Relaxed structures: P-4m2 HgCdTe2(112) [zincblende (110)] on Pnma Rb2ZnCl4(010)

2 cells of HgCdTe2(112) on 1 of Rb2ZnCl4(010), with [11-1] along [100]; the film is strained by −0.3% and −3.4% in the plane and +2.2% along its normal. The learned potential PET-MAD placed the film on the substrate, for up to three pairs of terminations. DFT then relaxed up to 6 Å on each side of the interface, with the rest of the substrate held and the rest of the film rigid, and the same atoms of each slab alone.

The interface (20 Cd, 48 Cl, 20 Hg, 24 Rb, 40 Te and 12 Zn atoms), relaxed in r2SCAN+rVV10:
164
Lattice="9.216 0 0 0 12.5919 0 0 0 57.6" pbc="T T F"
Cl 1.658 8.369 6.584
Cl 6.265 10.529 6.578
Zn 2.461 7.184 8.27
Rb 7.949 8.185 8.302
Rb 3.346 10.721 8.31
Zn 7.07 11.715 8.269
Cl 6.362 1.272 8.368
Cl 1.754 5.032 8.356
Cl 4.71 7.323 8.602
Cl 0.101 11.573 8.598
Rb 0.154 2.24 8.705
Rb 4.761 4.064 8.705
Cl 3.044 1.597 9.937
Cl 7.655 4.702 9.937
Cl 1.565 8.199 10.142
Cl 6.178 10.692 10.138
Zn 2.096 0.908 11.88
Rb 5.742 0.899 11.908
Cl 9.078 1.212 11.906
Cl 4.472 5.077 11.906
Rb 1.135 5.402 11.907
Zn 6.706 5.389 11.879
Rb 4.417 8.473 11.88
Rb 9.023 10.417 11.881
Cl 7.483 7.511 12.047
Cl 2.876 11.378 12.041
Cl 1.649 8.253 13.605
Cl 6.257 10.635 13.605
Cl 2.959 1.957 13.68
Cl 7.567 4.339 13.68
Cl 6.287 1.135 15.418
Rb 0.156 2.219 15.418
Rb 4.764 4.077 15.418
Cl 1.679 5.161 15.418
Zn 2.543 7.263 15.418
Rb 8.057 7.328 15.418
Cl 4.784 7.391 15.418
Cl 0.176 11.496 15.418
Rb 3.449 11.56 15.418
Zn 7.151 11.625 15.418
Cl 2.959 1.957 17.156
Cl 7.567 4.339 17.156
Cl 1.649 8.253 17.231
Cl 6.257 10.635 17.231
Zn 2.065 0.967 18.969
Rb 5.767 1.032 18.969
Cl 9.04 1.095 18.969
Cl 4.432 5.2 18.969
Rb 1.159 5.264 18.969
Zn 6.673 5.329 18.969
Cl 7.537 7.431 18.969
Rb 4.452 8.515 18.969
Rb 9.06 10.373 18.969
Cl 2.929 11.457 18.969
Cl 1.649 8.253 20.707
Cl 6.257 10.635 20.707
Cl 2.959 1.957 20.782
Cl 7.567 4.339 20.782
Cl 6.299 1.133 22.427
Rb 0.15 2.166 22.441
Rb 4.771 4.146 22.439
Cl 1.686 5.151 22.411
Zn 2.514 7.263 22.549
Rb 8.044 7.273 22.52
Cl 4.74 7.56 22.502
Cl 0.154 11.354 22.492
Rb 3.454 11.579 22.488
Zn 7.142 11.617 22.541
Cl 2.977 1.935 24.121
Cl 7.557 4.364 24.188
Cl 1.611 8.046 24.485
Cl 6.253 10.778 24.458
Cl 9.033 1.007 25.623
Cl 4.404 5.267 25.579
Rb 5.779 1.467 25.847
Rb 1.118 4.759 25.848
Zn 2.033 0.985 25.966
Rb 4.493 8.508 25.984
Rb 9.066 10.318 26.013
Cl 2.906 11.492 26.015
Zn 6.601 5.184 26.135
Cl 7.497 7.296 26.227
Cl 2.806 2.471 27.526
Cl 7.312 3.715 27.668
Te 5.198 12.215 29.232
Te 0.615 6.118 29.311
Te 4.987 6.088 29.313
Te 0.469 12.271 29.258
Cd 2.852 1.06 29.765
Hg 7.41 1.116 30.001
Hg 7.395 7.211 29.992
Cd 2.811 7.48 30.271
Hg 0.632 4.69 31.744
Hg 0.441 11.077 31.743
Te 2.863 2.959 31.828
Cd 5.102 4.666 31.757
Cd 5.222 10.998 31.755
Te 7.465 3.115 31.886
Te 7.453 9.303 31.863
Te 2.829 9.533 32.034
Hg 2.863 1.454 34.206
Cd 7.452 1.474 34.189
Te 5.172 6.143 34.198
Te 0.536 6.167 34.198
Hg 2.863 7.75 34.206
Cd 7.452 7.77 34.189
Te 5.172 12.438 34.198
Te 0.536 12.463 34.198
Te 2.827 3.019 36.56
Te 7.463 2.995 36.56
Cd 0.527 4.622 36.551
Hg 5.154 4.601 36.569
Te 2.827 9.315 36.56
Te 7.463 9.29 36.56
Cd 0.527 10.918 36.551
Hg 5.154 10.898 36.569
Cd 2.818 1.474 38.913
Hg 7.445 1.454 38.931
Te 0.538 6.143 38.923
Te 5.118 6.167 38.922
Hg 7.445 7.75 38.931
Cd 2.818 7.77 38.913
Te 0.538 12.438 38.923
Te 5.118 12.463 38.922
Te 2.829 2.995 41.285
Te 7.409 3.019 41.285
Hg 0.519 4.601 41.294
Cd 5.109 4.622 41.276
Te 2.829 9.29 41.285
Te 7.409 9.315 41.285
Hg 0.519 10.898 41.294
Cd 5.109 10.918 41.276
Cd 7.4 1.474 43.638
Te 5.12 6.143 43.648
Te 0.483 6.167 43.647
Cd 7.4 7.77 43.638
Te 5.12 12.438 43.648
Te 0.483 12.463 43.647
Hg 2.81 1.454 43.656
Hg 2.81 7.75 43.656
Te 2.774 3.019 46.01
Te 7.411 2.995 46.01
Cd 0.475 4.622 46.001
Hg 5.101 4.601 46.019
Te 2.774 9.315 46.01
Te 7.411 9.29 46.01
Cd 0.475 10.918 46.001
Hg 5.101 10.898 46.019
Te 0.468 6.217 48.317
Te 5.107 6.232 48.318
Te 0.468 12.513 48.317
Te 5.107 12.528 48.318
Cd 2.785 1.532 48.437
Cd 2.785 7.828 48.437
Hg 7.398 1.639 48.509
Hg 7.398 7.935 48.509
Cd 5.093 4.166 50.144
Cd 5.093 10.462 50.144
Hg 0.53 4.156 50.157
Hg 0.53 10.452 50.157
Te 2.816 2.809 50.952
Te 7.409 2.881 51.007
Te 2.816 9.105 50.952
Te 7.409 9.177 51.007

The strained slab of P-4m2 HgCdTe2(112) [zincblende (110)] alone (20 Cd, 20 Hg and 40 Te atoms), relaxed in r2SCAN+rVV10:
80
Lattice="9.216 0 0 0 12.5919 0 0 0 35.84" pbc="T T F"
Te 0.547 6.035 7.036
Te 0.546 12.331 7.035
Te 5.135 5.998 7.074
Te 5.135 12.294 7.074
Cd 2.849 1.02 7.896
Hg 7.436 0.995 7.887
Cd 2.849 7.315 7.896
Hg 7.436 7.291 7.888
Hg 0.553 4.777 9.521
Hg 0.553 11.072 9.52
Cd 5.158 4.681 9.555
Cd 5.158 10.977 9.555
Te 2.841 3.08 9.723
Te 7.476 3.079 9.706
Te 2.841 9.376 9.723
Te 7.476 9.375 9.706
Hg 2.867 1.449 12.017
Cd 7.456 1.47 11.999
Te 5.176 6.138 12.008
Te 0.54 6.163 12.008
Hg 2.867 7.745 12.017
Cd 7.456 7.766 11.999
Te 5.176 12.434 12.008
Te 0.54 12.459 12.008
Te 2.831 3.015 14.371
Te 7.467 2.99 14.371
Cd 0.531 4.618 14.362
Hg 5.158 4.597 14.379
Te 2.831 9.311 14.371
Te 7.467 9.286 14.371
Cd 0.531 10.914 14.362
Hg 5.158 10.893 14.379
Hg 7.449 1.449 16.742
Cd 2.822 1.47 16.724
Te 0.542 6.138 16.733
Te 5.122 6.163 16.733
Hg 7.449 7.745 16.742
Cd 2.822 7.766 16.724
Te 0.542 12.434 16.733
Te 5.122 12.459 16.733
Te 2.833 2.99 19.096
Te 7.412 3.015 19.096
Hg 0.523 4.597 19.104
Cd 5.113 4.618 19.087
Te 2.833 9.286 19.096
Te 7.412 9.311 19.096
Hg 0.523 10.893 19.104
Cd 5.113 10.914 19.087
Cd 7.404 1.47 21.449
Cd 7.404 7.766 21.449
Hg 2.814 1.449 21.467
Te 5.124 6.138 21.458
Te 0.487 6.163 21.458
Hg 2.814 7.745 21.467
Te 5.124 12.434 21.458
Te 0.487 12.459 21.458
Te 2.778 3.015 23.82
Te 7.415 2.99 23.821
Cd 0.479 4.618 23.811
Hg 5.105 4.597 23.829
Te 2.778 9.311 23.82
Te 7.415 9.286 23.821
Cd 0.479 10.914 23.811
Hg 5.105 10.893 23.829
Te 0.472 6.213 26.128
Te 5.112 6.228 26.128
Te 0.472 12.509 26.128
Te 5.112 12.524 26.128
Cd 2.789 1.528 26.248
Cd 2.789 7.824 26.248
Hg 7.402 1.634 26.319
Hg 7.402 7.93 26.319
Hg 0.534 4.152 27.968
Cd 5.097 4.162 27.955
Hg 0.534 10.448 27.968
Cd 5.097 10.458 27.955
Te 2.82 2.805 28.763
Te 7.412 2.877 28.817
Te 2.82 9.101 28.763
Te 7.412 9.172 28.817
